Relaxed structures: R3m MoS2(0001) on Pmc21 AlGaN2(100) [wurtzite (11-20)]

10 cells of MoS2(0001) on 3 of AlGaN2(100), with [10-10] along [010]; the film is strained by −1.2% and −3.9% in the plane and +1.7% along its normal. The learned potential PET-MAD placed the film on the substrate, for up to three pairs of terminations. DFT then relaxed up to 6 Å on each side of the interface, with the rest of the substrate held and the rest of the film rigid, and the same atoms of each slab alone.

The interface (36 Al, 36 Ga, 40 Mo, 72 N and 80 S atoms), relaxed in r2SCAN+rVV10:
264
Lattice="0 5.4351 0 -15.2632 0 0 0 0 56" pbc="T T F"
N -14.648 0.947 7.127
N -9.56 0.947 7.127
N -4.472 0.947 7.127
N -12.105 4.485 7.127
N -7.017 4.485 7.127
N -1.93 4.485 7.127
Ga -12.839 0.736 7.307
Ga -7.752 0.736 7.307
Ga -2.664 0.736 7.307
Ga -10.296 4.695 7.307
Ga -5.208 4.695 7.307
Ga -0.12 4.695 7.307
Al -15.259 1.836 8.635
Al -10.171 1.836 8.635
Al -5.084 1.836 8.635
Al -12.718 3.597 8.634
Al -7.631 3.597 8.634
Al -2.543 3.597 8.634
N -12.06 1.845 8.66
N -6.972 1.845 8.66
N -1.884 1.845 8.66
N -14.607 3.588 8.661
N -9.519 3.588 8.661
N -4.431 3.588 8.661
N -14.685 0.953 10.237
N -9.597 0.953 10.237
N -4.509 0.953 10.237
N -12.142 4.481 10.236
N -7.054 4.481 10.236
N -1.966 4.481 10.236
Ga -12.723 0.906 10.26
Ga -7.635 0.906 10.26
Ga -2.547 0.906 10.26
Ga -10.18 4.528 10.261
Ga -5.092 4.528 10.261
Ga -0.004 4.528 10.261
N -12.069 1.85 11.81
Al -10.177 1.818 11.811
N -6.981 1.85 11.81
Al -5.09 1.818 11.811
N -1.894 1.85 11.81
Al -0.002 1.818 11.811
N -14.614 3.585 11.81
Al -12.722 3.617 11.811
N -9.526 3.585 11.81
Al -7.634 3.617 11.811
N -4.438 3.585 11.81
Al -2.546 3.617 11.811
N -14.683 0.944 13.379
Ga -12.722 0.915 13.379
N -9.595 0.944 13.379
Ga -7.634 0.915 13.379
N -4.507 0.944 13.379
Ga -2.546 0.915 13.379
N -12.139 4.491 13.379
Ga -10.178 4.52 13.379
N -7.051 4.491 13.379
Ga -5.09 4.52 13.379
N -1.963 4.491 13.379
Ga -0.002 4.52 13.379
Al -10.176 1.816 14.95
Al -5.088 1.816 14.95
Al 0 1.816 14.95
N -12.064 1.854 14.95
N -6.976 1.854 14.95
N -1.889 1.854 14.95
N -14.608 3.581 14.95
Al -12.72 3.619 14.95
N -9.52 3.581 14.95
Al -7.632 3.619 14.95
N -4.433 3.581 14.95
Al -2.544 3.619 14.95
N -14.683 0.944 16.521
Ga -12.722 0.915 16.521
N -9.595 0.944 16.521
Ga -7.634 0.915 16.521
N -4.507 0.944 16.521
Ga -2.546 0.915 16.521
N -12.139 4.491 16.521
Ga -10.178 4.52 16.521
N -7.051 4.491 16.521
Ga -5.09 4.52 16.521
N -1.963 4.491 16.521
Ga -0.002 4.52 16.521
Al -10.176 1.816 18.092
Al -5.088 1.816 18.092
Al 0 1.816 18.092
N -12.064 1.854 18.092
N -6.976 1.854 18.092
N -1.889 1.854 18.092
N -14.608 3.581 18.092
Al -12.72 3.619 18.092
N -9.52 3.581 18.092
Al -7.632 3.619 18.092
N -4.433 3.581 18.092
Al -2.544 3.619 18.092
N -14.675 0.936 19.652
Ga -12.717 0.914 19.663
N -9.591 0.936 19.659
Ga -7.633 0.914 19.659
N -4.502 0.94 19.657
Ga -2.545 0.916 19.66
N -12.134 4.493 19.659
Ga -10.177 4.517 19.661
N -7.043 4.497 19.652
Ga -5.085 4.52 19.661
N -1.958 4.497 19.659
Ga -0.001 4.519 19.66
Al -15.261 1.817 21.204
N -12.066 1.841 21.234
Al -10.173 1.813 21.223
N -6.98 1.845 21.226
Al -5.087 1.821 21.215
N -1.889 1.848 21.223
N -14.611 3.587 21.227
Al -12.718 3.612 21.218
N -9.522 3.584 21.225
Al -7.63 3.615 21.203
N -4.434 3.591 21.23
Al -2.541 3.618 21.222
N -14.668 0.929 22.788
Ga -12.711 0.899 22.843
N -9.579 0.924 22.811
Ga -7.623 0.9 22.833
N -4.491 0.935 22.796
Ga -2.54 0.911 22.83
Ga -15.254 4.529 22.835
N -12.123 4.493 22.802
Ga -10.172 4.518 22.833
N -7.037 4.5 22.787
Ga -5.08 4.531 22.839
N -1.946 4.506 22.81
Al -0.091 1.978 24.146
Al -7.722 3.45 24.146
Al -10.262 1.938 24.218
Al -5.146 1.968 24.194
Al -12.775 3.462 24.204
Al -2.631 3.49 24.214
N -6.924 1.855 24.332
N -1.864 1.867 24.331
N -14.555 3.572 24.334
N -9.494 3.561 24.333
N -4.405 3.595 24.35
N -12.037 1.831 24.36
S -13.441 1.333 27.108
S -10.307 1.333 27.077
S -4.26 1.331 27.069
S -11.89 4.056 27.054
S -8.778 4.072 27.145
S -5.799 4.06 27.113
S -2.681 4.05 27.084
S -7.304 1.336 27.164
S -1.147 1.335 27.152
S -14.942 4.084 27.162
Mo -11.874 0.432 28.647
Mo -8.814 0.424 28.728
Mo -5.77 0.423 28.704
Mo -2.711 0.427 28.672
Mo -13.404 3.144 28.684
Mo -10.342 3.147 28.656
Mo -7.29 3.137 28.737
Mo -4.242 3.143 28.655
Mo -1.181 3.14 28.719
Mo -14.921 0.424 28.753
S -4.231 1.351 30.25
S -11.864 4.07 30.233
S -13.366 1.347 30.277
S -7.286 1.327 30.314
S -1.208 1.334 30.301
S -10.367 1.354 30.251
S -14.913 4.039 30.31
S -8.841 4.045 30.292
S -5.742 4.052 30.281
S -2.73 4.063 30.256
S -14.924 2.277 33.404
S -11.871 2.277 33.404
S -8.819 2.277 33.404
S -5.766 2.277 33.404
S -2.713 2.277 33.404
S -13.398 4.994 33.404
S -10.345 4.994 33.404
S -7.292 4.994 33.404
S -4.24 4.994 33.404
S -1.187 4.994 33.404
Mo -13.398 1.362 34.985
Mo -10.345 1.362 34.985
Mo -7.293 1.362 34.985
Mo -4.24 1.362 34.985
Mo -1.187 1.362 34.985
Mo -14.924 4.08 34.985
Mo -11.871 4.08 34.985
Mo -8.819 4.08 34.985
Mo -5.766 4.08 34.985
Mo -2.714 4.08 34.985
S -14.924 2.276 36.564
S -11.871 2.276 36.564
S -8.819 2.276 36.564
S -5.766 2.276 36.564
S -2.713 2.276 36.564
S -13.397 4.994 36.564
S -10.345 4.994 36.564
S -7.292 4.994 36.564
S -4.239 4.994 36.564
S -1.187 4.994 36.564
S -14.924 0.465 39.712
S -11.871 0.465 39.712
S -8.819 0.465 39.712
S -5.766 0.465 39.712
S -2.713 0.465 39.712
S -13.398 3.183 39.712
S -10.345 3.183 39.712
S -7.292 3.183 39.712
S -4.24 3.183 39.712
S -1.187 3.183 39.712
Mo -14.924 2.268 41.293
Mo -11.871 2.268 41.293
Mo -8.819 2.268 41.293
Mo -5.766 2.268 41.293
Mo -2.714 2.268 41.293
Mo -13.398 4.986 41.293
Mo -10.345 4.986 41.293
Mo -7.293 4.986 41.293
Mo -4.24 4.986 41.293
Mo -1.187 4.986 41.293
S -14.924 0.465 42.872
S -11.871 0.465 42.872
S -8.819 0.465 42.872
S -5.766 0.465 42.872
S -2.713 0.465 42.872
S -13.397 3.182 42.872
S -10.345 3.182 42.872
S -7.292 3.182 42.872
S -4.239 3.182 42.872
S -1.187 3.182 42.872
S -13.403 1.411 45.904
S -10.35 1.411 45.904
S -7.297 1.411 45.904
S -4.245 1.411 45.904
S -1.192 1.411 45.904
S -14.929 4.129 45.904
S -11.876 4.129 45.904
S -8.824 4.129 45.904
S -5.771 4.129 45.904
S -2.718 4.129 45.904
Mo -14.93 0.494 47.482
Mo -11.877 0.494 47.482
Mo -8.825 0.494 47.482
Mo -5.772 0.494 47.482
Mo -2.719 0.494 47.482
Mo -13.403 3.212 47.482
Mo -10.351 3.212 47.482
Mo -7.298 3.212 47.482
Mo -4.246 3.212 47.482
Mo -1.193 3.212 47.482
S -13.403 1.409 49.063
S -10.35 1.409 49.063
S -7.297 1.409 49.063
S -4.245 1.409 49.063
S -1.192 1.409 49.063
S -14.929 4.127 49.063
S -11.876 4.127 49.063
S -8.824 4.127 49.063
S -5.771 4.127 49.063
S -2.718 4.127 49.063

The strained slab of R3m MoS2(0001) alone (40 Mo and 80 S atoms), relaxed in r2SCAN+rVV10:
120
Lattice="0 5.4351 0 -15.2632 0 0 0 0 35.84" pbc="T T F"
S -13.396 1.324 6.995
S -10.344 1.324 6.996
S -7.29 1.324 6.996
S -4.238 1.323 6.995
S -1.186 1.324 6.996
S -14.923 4.042 6.995
S -11.869 4.042 6.995
S -8.817 4.042 6.995
S -5.764 4.042 6.995
S -2.712 4.041 6.995
Mo -14.923 0.409 8.574
Mo -11.871 0.409 8.574
Mo -8.818 0.409 8.574
Mo -5.766 0.409 8.574
Mo -2.713 0.409 8.574
Mo -13.397 3.127 8.574
Mo -10.344 3.127 8.574
Mo -7.292 3.127 8.574
Mo -4.239 3.127 8.574
Mo -1.186 3.127 8.574
S -13.396 1.326 10.152
S -10.344 1.326 10.152
S -7.291 1.326 10.153
S -4.238 1.326 10.153
S -1.186 1.325 10.152
S -14.923 4.043 10.152
S -11.87 4.043 10.152
S -8.818 4.043 10.152
S -5.765 4.043 10.152
S -2.712 4.043 10.152
S -14.923 2.266 13.187
S -11.87 2.266 13.187
S -8.818 2.266 13.187
S -5.765 2.266 13.187
S -2.712 2.266 13.187
S -13.396 4.984 13.187
S -10.344 4.984 13.187
S -7.291 4.984 13.187
S -4.239 4.984 13.187
S -1.186 4.984 13.187
Mo -13.397 1.352 14.767
Mo -10.344 1.352 14.767
Mo -7.291 1.352 14.767
Mo -4.239 1.352 14.767
Mo -1.186 1.352 14.767
Mo -14.923 4.069 14.767
Mo -11.87 4.069 14.767
Mo -8.818 4.069 14.767
Mo -5.765 4.069 14.767
Mo -2.712 4.069 14.767
S -14.923 2.266 16.346
S -11.87 2.266 16.346
S -8.817 2.266 16.346
S -5.765 2.266 16.346
S -2.712 2.266 16.346
S -13.396 4.984 16.346
S -10.344 4.984 16.346
S -7.291 4.984 16.346
S -4.238 4.984 16.346
S -1.186 4.984 16.346
S -14.923 0.455 19.495
S -11.87 0.455 19.495
S -8.818 0.455 19.495
S -5.765 0.455 19.495
S -2.712 0.455 19.495
S -13.396 3.172 19.495
S -10.344 3.172 19.495
S -7.291 3.172 19.495
S -4.239 3.172 19.495
S -1.186 3.172 19.495
Mo -14.923 2.258 21.075
Mo -11.87 2.258 21.075
Mo -8.818 2.258 21.075
Mo -5.765 2.258 21.075
Mo -2.712 2.258 21.075
Mo -13.397 4.975 21.075
Mo -10.344 4.975 21.075
Mo -7.291 4.975 21.075
Mo -4.239 4.975 21.075
Mo -1.186 4.975 21.075
S -14.923 0.455 22.655
S -11.87 0.455 22.655
S -8.817 0.455 22.655
S -5.765 0.455 22.655
S -2.712 0.455 22.655
S -13.396 3.172 22.655
S -10.344 3.172 22.655
S -7.291 3.172 22.655
S -4.238 3.172 22.655
S -1.186 3.172 22.655
S -13.402 1.401 25.686
S -10.349 1.401 25.686
S -7.296 1.401 25.686
S -4.244 1.401 25.686
S -1.191 1.401 25.686
S -14.928 4.118 25.686
S -11.875 4.118 25.686
S -8.822 4.118 25.686
S -5.77 4.118 25.686
S -2.717 4.118 25.686
Mo -14.929 0.484 27.265
Mo -11.876 0.484 27.265
Mo -8.823 0.484 27.265
Mo -5.771 0.484 27.265
Mo -2.718 0.484 27.265
Mo -13.402 3.202 27.265
Mo -10.35 3.202 27.265
Mo -7.297 3.202 27.265
Mo -4.244 3.202 27.265
Mo -1.192 3.202 27.265
S -13.401 1.399 28.845
S -10.349 1.399 28.845
S -7.296 1.399 28.845
S -4.244 1.399 28.845
S -1.191 1.399 28.845
S -14.928 4.116 28.845
S -11.875 4.116 28.845
S -8.822 4.116 28.845
S -5.77 4.116 28.845
S -2.717 4.116 28.845

The interface (36 Al, 36 Ga, 40 Mo, 72 N and 80 S atoms), relaxed in r2SCAN+rVV10:
264
Lattice="0 5.4351 0 -15.2632 0 0 0 0 56" pbc="T T F"
N -12.029 1.844 7.03
N -6.941 1.844 7.03
N -1.853 1.844 7.03
N -14.574 3.591 7.031
N -9.486 3.591 7.031
N -4.398 3.591 7.031
Al -10.269 1.993 7.242
Al -5.181 1.993 7.242
Al -0.094 1.993 7.242
Al -12.814 3.441 7.245
Al -7.726 3.441 7.245
Al -2.639 3.441 7.245
Ga -12.71 0.9 8.547
Ga -7.622 0.9 8.547
Ga -2.534 0.9 8.547
Ga -15.253 4.534 8.548
Ga -10.166 4.534 8.548
Ga -5.078 4.534 8.548
N -14.666 0.937 8.598
N -9.578 0.937 8.598
N -4.49 0.937 8.598
N -12.123 4.497 8.6
N -7.035 4.497 8.6
N -1.947 4.497 8.6
Al -15.261 1.819 10.189
N -12.069 1.841 10.164
Al -10.173 1.819 10.189
N -6.981 1.841 10.164
Al -5.085 1.819 10.189
N -1.893 1.841 10.164
N -14.613 3.593 10.164
Al -12.718 3.615 10.19
N -9.526 3.593 10.164
Al -7.63 3.615 10.19
N -4.438 3.593 10.164
Al -2.542 3.615 10.19
N -14.675 0.94 11.742
Ga -12.716 0.913 11.738
N -9.587 0.94 11.742
Ga -7.629 0.913 11.738
N -4.5 0.94 11.742
Ga -2.541 0.913 11.738
Ga -15.26 4.521 11.738
N -12.131 4.494 11.742
Ga -10.172 4.521 11.738
N -7.043 4.494 11.742
Ga -5.084 4.521 11.738
N -1.956 4.494 11.742
Al -10.176 1.816 13.307
Al -5.088 1.816 13.307
Al 0 1.816 13.307
N -12.064 1.854 13.307
N -6.976 1.854 13.307
N -1.889 1.854 13.307
N -14.608 3.581 13.307
Al -12.72 3.619 13.307
N -9.52 3.581 13.307
Al -7.632 3.619 13.307
N -4.433 3.581 13.307
Al -2.544 3.619 13.307
N -14.683 0.944 14.878
Ga -12.722 0.915 14.878
N -9.595 0.944 14.878
Ga -7.634 0.915 14.878
N -4.507 0.944 14.878
Ga -2.546 0.915 14.878
N -12.139 4.491 14.878
Ga -10.178 4.52 14.878
N -7.051 4.491 14.878
Ga -5.09 4.52 14.878
N -1.963 4.491 14.878
Ga -0.002 4.52 14.878
Al -10.176 1.816 16.449
Al -5.088 1.816 16.449
Al 0 1.816 16.449
N -12.064 1.854 16.449
N -6.976 1.854 16.449
N -1.889 1.854 16.449
N -14.608 3.581 16.449
Al -12.72 3.619 16.449
N -9.52 3.581 16.449
Al -7.632 3.619 16.449
N -4.433 3.581 16.449
Al -2.544 3.619 16.449
N -14.683 0.944 18.019
Ga -12.722 0.915 18.019
N -9.595 0.944 18.019
Ga -7.634 0.915 18.019
N -4.507 0.944 18.019
Ga -2.546 0.915 18.019
N -12.139 4.491 18.019
Ga -10.178 4.52 18.019
N -7.051 4.491 18.019
Ga -5.09 4.52 18.019
N -1.963 4.491 18.019
Ga -0.002 4.52 18.019
N -12.067 1.849 19.591
Al -10.177 1.817 19.59
Al -5.087 1.819 19.589
Al 0 1.817 19.59
N -6.978 1.852 19.587
N -1.891 1.851 19.591
N -14.609 3.585 19.59
Al -12.718 3.617 19.591
N -9.525 3.585 19.593
Al -7.634 3.618 19.587
N -4.434 3.586 19.59
Al -2.544 3.619 19.589
Ga -7.637 0.909 21.141
N -7.052 4.488 21.148
Ga -5.094 4.531 21.146
Ga -0.004 4.527 21.146
N -14.682 0.95 21.155
Ga -12.723 0.907 21.15
N -9.595 0.95 21.154
Ga -2.546 0.911 21.154
N -4.505 0.952 21.155
N -12.139 4.485 21.157
Ga -10.18 4.526 21.157
N -1.961 4.489 21.151
N -12.053 1.855 22.74
N -6.963 1.858 22.729
N -1.875 1.863 22.745
N -14.596 3.579 22.74
N -9.507 3.578 22.749
N -4.421 3.584 22.734
Al -15.254 1.828 22.76
Al -10.169 1.826 22.76
Al -5.079 1.833 22.758
Al -12.71 3.608 22.763
Al -7.623 3.607 22.75
Al -2.54 3.615 22.753
Ga -12.805 0.764 24.125
Ga -7.732 0.765 24.096
Ga -2.643 0.79 24.141
Ga -5.167 4.677 24.121
Ga -0.109 4.672 24.107
N -14.63 0.922 24.25
N -9.551 0.926 24.249
N -6.992 4.511 24.232
N -1.932 4.517 24.243
Ga -10.268 4.658 24.15
N -4.466 0.946 24.256
N -12.091 4.498 24.258
S -11.747 1.708 27.135
S -2.558 1.705 27.14
S -4.117 4.418 27.144
S -14.79 1.737 27.199
S -8.657 1.725 27.183
S -5.651 1.718 27.167
S -13.287 4.427 27.18
S -10.19 4.419 27.154
S -7.161 4.434 27.214
S -1.018 4.43 27.197
Mo -10.206 0.801 28.726
Mo -4.104 0.799 28.721
Mo -11.737 3.516 28.73
Mo -2.574 3.515 28.732
Mo -13.263 0.801 28.754
Mo -7.153 0.801 28.78
Mo -1.045 0.802 28.761
Mo -14.783 3.518 28.795
Mo -8.678 3.516 28.773
Mo -5.631 3.514 28.762
S -11.726 1.718 30.312
S -8.696 1.707 30.343
S -5.611 1.709 30.337
S -2.587 1.717 30.314
S -13.24 4.435 30.343
S -10.22 4.44 30.319
S -4.093 4.438 30.314
S -1.067 4.432 30.346
S -14.784 1.702 30.357
S -7.151 4.425 30.359
S -13.259 2.655 33.461
S -10.207 2.655 33.461
S -7.154 2.655 33.461
S -4.101 2.655 33.461
S -1.049 2.655 33.461
S -14.786 5.373 33.461
S -11.733 5.373 33.461
S -8.68 5.373 33.461
S -5.628 5.373 33.461
S -2.575 5.373 33.461
Mo -14.786 1.741 35.041
Mo -11.733 1.741 35.041
Mo -8.681 1.741 35.041
Mo -5.628 1.741 35.041
Mo -2.575 1.741 35.041
Mo -13.259 4.458 35.041
Mo -10.207 4.458 35.041
Mo -7.154 4.458 35.041
Mo -4.102 4.458 35.041
Mo -1.049 4.458 35.041
S -13.259 2.655 36.621
S -10.206 2.655 36.621
S -7.154 2.655 36.621
S -4.101 2.655 36.621
S -1.048 2.655 36.621
S -14.785 5.373 36.621
S -11.733 5.373 36.621
S -8.68 5.373 36.621
S -5.627 5.373 36.621
S -2.575 5.373 36.621
S -13.259 0.844 39.769
S -10.207 0.844 39.769
S -7.154 0.844 39.769
S -4.101 0.844 39.769
S -1.049 0.844 39.769
S -14.786 3.561 39.769
S -11.733 3.561 39.769
S -8.68 3.561 39.769
S -5.628 3.561 39.769
S -2.575 3.561 39.769
Mo -13.259 2.647 41.349
Mo -10.207 2.647 41.349
Mo -7.154 2.647 41.349
Mo -4.102 2.647 41.349
Mo -1.049 2.647 41.349
Mo -14.786 5.364 41.349
Mo -11.733 5.364 41.349
Mo -8.681 5.364 41.349
Mo -5.628 5.364 41.349
Mo -2.575 5.364 41.349
S -13.259 0.844 42.929
S -10.206 0.844 42.929
S -7.154 0.844 42.929
S -4.101 0.844 42.929
S -1.048 0.844 42.929
S -14.785 3.561 42.929
S -11.733 3.561 42.929
S -8.68 3.561 42.929
S -5.627 3.561 42.929
S -2.575 3.561 42.929
S -14.791 1.79 45.96
S -11.738 1.79 45.96
S -8.685 1.79 45.96
S -5.633 1.79 45.96
S -2.58 1.79 45.96
S -13.264 4.507 45.96
S -10.212 4.507 45.96
S -7.159 4.507 45.96
S -4.106 4.507 45.96
S -1.054 4.507 45.96
Mo -13.265 0.873 47.539
Mo -10.212 0.873 47.539
Mo -7.16 0.873 47.539
Mo -4.107 0.873 47.539
Mo -1.055 0.873 47.539
Mo -14.791 3.591 47.539
Mo -11.739 3.591 47.539
Mo -8.686 3.591 47.539
Mo -5.633 3.591 47.539
Mo -2.581 3.591 47.539
S -14.791 1.788 49.119
S -11.738 1.788 49.119
S -8.685 1.788 49.119
S -5.633 1.788 49.119
S -2.58 1.788 49.119
S -13.264 4.505 49.119
S -10.212 4.505 49.119
S -7.159 4.505 49.119
S -4.106 4.505 49.119
S -1.054 4.505 49.119
